Relaxed point defects in RbAg3Al2 (Cmcm)

Each is one defect in a periodic cell, named by the atoms that it adds and removes. Nearby atoms may have rearranged, and its site needn't be the most stable one. Unless it was free, the lattice is the bulk crystal's, which may come from another functional.

One interstitial B atom (Ag12Al8BRb4), relaxed in r2SCAN with the lattice free:
25
Lattice="0.1939 -8.9347 -0.1249 -5.7412 -4.4137 -5.4276 11.6244 8.6685 -0.0281" pbc="T T T"
B 1.685 -3.619 -4.979
Rb 0.224 -7.434 -4.241
Ag -3.191 -6.616 -4.175
Rb 5.923 -3.144 -4.193
Ag -2.543 -2.108 -4.18
Ag 6.045 0.348 -4.181
Ag 2.518 -1.863 -4.074
Ag 3.572 2.118 -4.098
Ag -0.202 -3.743 -4.023
Al 2.393 -4.541 -3.035
Al 8.327 -0.326 -2.925
Al -2.324 -4.57 -2.756
Al 3.822 -0.065 -2.706
Ag 2.722 -6.863 -1.604
Ag 0.102 -5.02 -1.469
Ag 3.427 -2.458 -1.467
Rb 0.16 -1.394 -1.451
Ag 8.408 6.203 -1.502
Ag 9.067 1.839 -1.369
Rb 5.819 3.119 -1.423
Ag 6.108 -0.323 -1.28
Al 8.751 -0.562 -0.322
Al 2.404 -4.541 -0.213
Al 3.501 -0.058 -0.073
Al 9.498 4.264 -0.092
